Relaxed structures: R3c Ag3AsS3(11-20) on R-3m TlErS2(0001)

2 cells of Ag3AsS3(11-20) on 8 of TlErS2(0001), with [1-10-1] along [1-100]; the film is strained by +1.7% and −3.0% in the plane and +0.7% along its normal. The learned potential PET-MAD placed the film on the substrate, for up to three pairs of terminations. DFT then relaxed up to 6 Å on each side of the interface, with the rest of the substrate held and the rest of the film rigid, and the same atoms of each slab alone.

The interface (60 Ag, 20 As, 24 Er, 108 S and 24 Tl atoms), relaxed in r2SCAN+rVV10:
236
Lattice="-5.9181 -3.4168 0 7.8907 -13.6672 0 0 0 64" pbc="T T F"
Tl 3.853 -13.718 7.164
Tl 1.88 -10.301 7.164
Tl -0.093 -6.885 7.164
Tl -2.065 -3.468 7.164
S 5.881 -14.823 9.026
S 3.909 -11.406 9.026
S 1.936 -7.99 9.026
S -0.037 -4.573 9.026
S 1.997 -14.785 9.092
S 0.024 -11.369 9.092
S -1.949 -7.952 9.092
S -3.921 -4.535 9.092
Er 5.931 -12.518 10.532
Er 3.958 -9.101 10.532
Er 1.985 -5.684 10.532
Er 0.013 -2.268 10.532
Er 3.929 -15.951 10.609
Er 1.956 -12.534 10.609
Er -0.017 -9.117 10.609
Er -1.99 -5.7 10.609
S 7.858 -13.681 12.078
S 3.975 -13.644 12.099
S 5.885 -10.264 12.078
S 2.003 -10.227 12.099
S 0.03 -6.81 12.099
S 3.913 -6.847 12.078
S -1.943 -3.393 12.099
S 1.94 -3.43 12.078
Tl 1.973 -14.806 14.33
Tl 0 -11.389 14.33
Tl 3.945 -11.389 14.33
Tl -1.973 -7.972 14.33
Tl 1.973 -7.973 14.33
Tl -3.945 -4.556 14.33
Tl 0 -4.556 14.33
Tl -1.973 -1.139 14.33
S 1.973 -12.528 16.586
S 5.918 -12.528 16.586
S 0 -9.111 16.586
S 3.945 -9.111 16.586
S -1.973 -5.695 16.586
S 1.973 -5.695 16.586
S -3.945 -2.278 16.586
S 0 -2.278 16.586
Er 3.945 -13.667 18.065
Er 1.973 -10.25 18.065
Er 5.918 -10.25 18.065
Er 0 -6.834 18.065
Er 3.945 -6.834 18.065
Er -1.973 -3.417 18.065
Er 1.973 -3.417 18.065
Er 0 0 18.065
S 1.973 -14.806 19.543
S 0 -11.389 19.543
S 3.945 -11.389 19.543
S -1.973 -7.972 19.543
S 1.973 -7.973 19.543
S -3.945 -4.556 19.543
S 0 -4.556 19.543
S -1.973 -1.139 19.543
Tl 1.973 -12.528 21.799
Tl 5.918 -12.528 21.799
Tl 0 -9.111 21.799
Tl 3.945 -9.111 21.799
Tl -1.973 -5.695 21.799
Tl 1.973 -5.695 21.799
Tl -3.945 -2.278 21.799
Tl 0 -2.278 21.799
S 3.908 -13.673 24.05
S 1.958 -10.26 24.043
S 1.994 -17.07 24.081
S 0.023 -13.65 24.057
S -1.934 -10.217 24.076
S -3.915 -6.812 24.101
S -0.019 -6.848 24.077
S -2.004 -3.426 24.074
Er 5.913 -14.778 25.513
Er -0.008 -11.398 25.543
Er 3.962 -11.375 25.51
Er 2.008 -7.965 25.513
Er 0.012 -4.549 25.535
Er 1.937 -14.809 25.555
Er -1.973 -7.969 25.59
Er -3.959 -4.556 25.58
S 3.933 -15.885 27.031
S 5.887 -12.528 26.997
S 3.949 -9.116 26.982
S 1.977 -5.703 26.982
S -0.043 -2.279 27.016
S 2.002 -12.495 27.051
S 0.089 -9.153 27.064
S -1.952 -5.655 27.062
Tl 0.125 -6.832 28.835
Tl -1.919 -3.225 28.838
Tl 3.956 -13.613 28.89
Tl 2.121 -10.252 28.885
S 0.578 -13.59 30.826
Ag 4.057 -9.844 31.012
S -0.143 -4.929 31.238
Ag 5.345 -12.38 31.254
S -1.009 -0.771 31.336
S -0.156 -9.242 31.368
Ag -2.541 -4.386 31.411
Ag -1.472 -7.01 31.62
Ag -1.599 -10.797 32.518
As 1.246 -12.439 32.639
Ag -2.707 -1.935 32.717
S 3.397 -13.326 32.785
S 2.579 -4.65 32.931
As 1.865 -16.652 32.993
As 0.927 -8.165 33.014
As 0.483 -3.699 33.005
S 2.938 -9.262 33.166
S -3.981 -3.971 33.316
Ag 4.624 -11.628 34.055
Ag -2.059 -6.491 34.374
S 0.517 -13.481 34.577
S 6.719 -14.301 34.738
S -0.108 -9.228 34.764
S -0.317 -4.838 34.837
Ag 2.938 -5.975 34.931
Ag 3.54 -14.386 35.024
Ag 4.6 -8.602 35.383
Ag -2.233 -3.408 35.447
Ag 1.516 -10.53 36.041
Ag 0.533 -1.9 36.033
Ag 6.933 -12.776 36.581
S 3.576 -11.683 36.649
Ag 0.029 -7.651 36.581
S -3.329 -6.558 36.649
S 2.846 -7.496 36.797
S -4.059 -2.371 36.797
Ag 1.857 -13.243 37.402
Ag 0.871 -4.701 37.402
S 0.018 -10.612 38.325
S -0.968 -2.07 38.325
As 4.831 -14.806 38.441
As -2.073 -9.681 38.441
As 4.336 -10.535 38.466
As -2.568 -5.41 38.466
S 6.43 -11.466 38.58
S -0.475 -6.34 38.58
Ag 1.364 -8.974 39.505
Ag -5.54 -3.848 39.505
S 3.342 -11.767 40.111
S -3.562 -6.642 40.111
Ag 0.521 -11.922 40.325
S 3.082 -7.412 40.258
Ag -0.465 -3.381 40.325
S -3.822 -2.286 40.258
Ag 2.087 -14.678 40.892
Ag 1.101 -6.136 40.892
Ag 5.048 -12.968 41.413
Ag -1.857 -7.843 41.413
Ag 3.481 -10.214 41.975
S 0.124 -9.12 42.044
Ag -3.423 -5.089 41.975
S -0.863 -0.578 42.044
S 0.38 -13.475 42.192
S -0.607 -4.933 42.192
Ag -1.595 -10.681 42.797
Ag -2.582 -2.139 42.797
S 3.47 -13.175 43.72
S 2.484 -4.633 43.72
As 1.379 -12.244 43.836
As 0.393 -3.702 43.836
As 1.871 -16.514 43.861
As 0.884 -7.972 43.861
S 2.977 -8.903 43.975
S -3.927 -3.778 43.975
Ag 4.816 -11.536 44.9
Ag -2.088 -6.411 44.9
S -0.11 -9.204 45.506
S -1.096 -0.662 45.506
Ag 3.973 -14.485 45.72
S 0.616 -13.391 45.653
Ag 2.987 -5.943 45.72
S -0.37 -4.849 45.653
Ag 4.553 -8.699 46.287
Ag -2.352 -3.573 46.287
Ag 1.596 -10.406 46.808
Ag 0.609 -1.864 46.808
Ag 6.933 -12.776 47.37
S 3.576 -11.683 47.439
Ag 0.029 -7.651 47.37
S -3.329 -6.558 47.439
S 2.846 -7.496 47.587
S -4.059 -2.371 47.587
Ag 1.857 -13.243 48.192
Ag 0.871 -4.701 48.192
S 0.018 -10.612 49.115
S -0.968 -2.07 49.115
As 4.831 -14.806 49.23
As -2.073 -9.681 49.23
As 4.336 -10.535 49.256
As -2.568 -5.41 49.256
S 6.43 -11.466 49.37
S -0.475 -6.34 49.37
Ag 1.364 -8.974 50.295
Ag -5.54 -3.848 50.295
S 3.342 -11.767 50.901
S -3.562 -6.642 50.901
S 3.082 -7.412 51.048
S -3.822 -2.286 51.048
Ag 0.521 -11.922 51.115
Ag -0.465 -3.381 51.115
Ag 2.087 -14.678 51.681
Ag 1.101 -6.136 51.681
Ag 5.249 -12.832 52.162
Ag -1.655 -7.706 52.162
Ag 3.098 -10.151 52.695
Ag -3.807 -5.026 52.695
S 0.263 -13.502 52.915
S -0.723 -4.96 52.915
S 0.117 -9.187 53.053
S -0.869 -0.645 53.053
Ag 4.22 -7.383 53.495
Ag -2.684 -2.258 53.495
S 3.375 -13.395 54.263
S 2.388 -4.853 54.263
As 1.321 -12.429 54.643
As 0.335 -3.887 54.643
S 2.99 -9.034 54.901
S -3.915 -3.909 54.901
As 1.849 -16.68 54.986
Ag 4.717 -11.467 55.002
As 0.863 -8.138 54.986
Ag -2.187 -6.342 55.002
Ag 4.838 -14.071 56.009
Ag -2.067 -8.946 56.009
Ag -0.917 -11.472 56.242
Ag -1.903 -2.93 56.242
S 0.448 -13.614 56.328
S -0.539 -5.072 56.328
S 0.165 -9.29 56.807
S -0.821 -0.748 56.807

The strained slab of R3c Ag3AsS3(11-20) alone (60 Ag, 20 As and 60 S atoms), relaxed in r2SCAN+rVV10:
140
Lattice="-5.9181 -3.4168 0 7.8907 -13.6672 0 0 0 40.32" pbc="T T F"
S 0.648 -13.558 7.217
S -0.338 -5.016 7.217
S -0.066 -9.345 7.69
S -1.052 -0.803 7.691
Ag 5.468 -12.316 7.796
Ag -1.437 -7.191 7.796
Ag 4.333 -9.775 7.993
Ag -2.57 -4.649 7.994
As 1.361 -12.391 9.011
Ag -1.721 -10.605 9.024
As 0.374 -3.849 9.011
Ag -2.707 -2.063 9.024
S 3.481 -13.312 9.101
S 2.495 -4.77 9.101
As 1.822 -16.694 9.35
As 0.835 -8.152 9.35
S 2.864 -9.148 9.757
S -4.041 -4.023 9.757
Ag 4.695 -11.653 10.539
Ag -2.209 -6.528 10.539
S 0.604 -13.448 10.949
S -0.382 -4.906 10.949
S 6.672 -14.32 11.091
S -0.233 -9.195 11.091
Ag 3.602 -14.412 11.315
Ag 2.615 -5.87 11.315
Ag 4.731 -8.552 11.809
Ag -2.173 -3.427 11.81
Ag 1.483 -10.511 12.329
Ag 0.497 -1.969 12.329
Ag 6.933 -12.766 12.897
Ag 0.028 -7.641 12.897
S 3.575 -11.673 12.966
S -3.329 -6.547 12.966
S 2.845 -7.485 13.114
S -4.059 -2.36 13.114
Ag 1.856 -13.233 13.719
Ag 0.87 -4.691 13.719
S 0.018 -10.602 14.642
S -0.969 -2.06 14.642
As 4.831 -14.796 14.758
As 4.336 -10.524 14.783
As -2.074 -9.671 14.758
As -2.569 -5.399 14.783
S 6.429 -11.455 14.897
S -0.475 -6.33 14.897
Ag 1.364 -8.963 15.822
Ag -5.541 -3.838 15.822
S 3.341 -11.756 16.428
S -3.563 -6.631 16.428
Ag 0.521 -11.912 16.642
S 3.081 -7.401 16.575
Ag -0.466 -3.37 16.642
S -3.823 -2.276 16.575
Ag 2.086 -14.668 17.209
Ag 1.1 -6.126 17.209
Ag 5.047 -12.958 17.73
Ag -1.857 -7.833 17.73
Ag 3.481 -10.204 18.292
Ag -3.424 -5.078 18.292
S 0.123 -9.11 18.361
S -0.863 -0.568 18.361
S 0.379 -13.465 18.509
S -0.607 -4.923 18.509
Ag -1.596 -10.67 19.114
Ag -2.582 -2.128 19.114
S 3.47 -13.164 20.037
S 2.484 -4.622 20.037
As 1.87 -16.504 20.178
As 1.378 -12.233 20.153
As 0.884 -7.962 20.178
As 0.392 -3.691 20.153
S 2.977 -8.893 20.292
S -3.928 -3.767 20.292
Ag 4.816 -11.526 21.217
Ag -2.089 -6.401 21.217
S -0.111 -9.194 21.823
S -1.097 -0.652 21.823
Ag 3.973 -14.475 22.037
S 0.616 -13.381 21.97
Ag 2.986 -5.933 22.037
S -0.371 -4.839 21.97
Ag 4.552 -8.688 22.604
Ag -2.352 -3.563 22.604
Ag 1.595 -10.395 23.125
Ag 0.609 -1.853 23.125
Ag 6.933 -12.766 23.687
Ag 0.028 -7.641 23.687
S 3.575 -11.673 23.756
S -3.329 -6.547 23.756
S 2.845 -7.485 23.904
S -4.059 -2.36 23.904
Ag 1.856 -13.233 24.509
Ag 0.87 -4.691 24.509
S 0.018 -10.602 25.432
S -0.969 -2.06 25.432
As 4.831 -14.796 25.547
As -2.074 -9.671 25.547
As 4.336 -10.524 25.573
As -2.569 -5.399 25.573
S 6.429 -11.455 25.687
S -0.475 -6.33 25.687
Ag 1.364 -8.963 26.612
Ag -5.541 -3.838 26.612
S 3.341 -11.756 27.218
S -3.563 -6.631 27.218
Ag 0.521 -11.912 27.432
S 3.081 -7.401 27.365
Ag -0.466 -3.37 27.432
S -3.823 -2.276 27.365
Ag 2.086 -14.668 27.998
Ag 1.1 -6.126 27.998
Ag 5.249 -12.821 28.479
Ag -1.656 -7.696 28.479
Ag 3.097 -10.141 29.012
Ag -3.807 -5.015 29.012
S 0.263 -13.492 29.232
S -0.724 -4.95 29.232
S 0.116 -9.176 29.37
S -0.87 -0.634 29.37
Ag 4.219 -7.373 29.812
Ag -2.685 -2.248 29.812
S 3.374 -13.384 30.58
S 2.388 -4.842 30.58
As 1.321 -12.418 30.96
As 0.334 -3.877 30.96
S 2.989 -9.024 31.218
S -3.915 -3.899 31.218
As 1.848 -16.67 31.303
Ag 4.717 -11.457 31.319
As 0.862 -8.128 31.303
Ag -2.188 -6.332 31.319
Ag 4.837 -14.06 32.327
Ag -2.067 -8.935 32.327
S 0.447 -13.604 32.645
Ag -0.917 -11.461 32.559
S -0.539 -5.062 32.645
Ag -1.903 -2.919 32.559
S 0.165 -9.28 33.124
S -0.822 -0.738 33.124
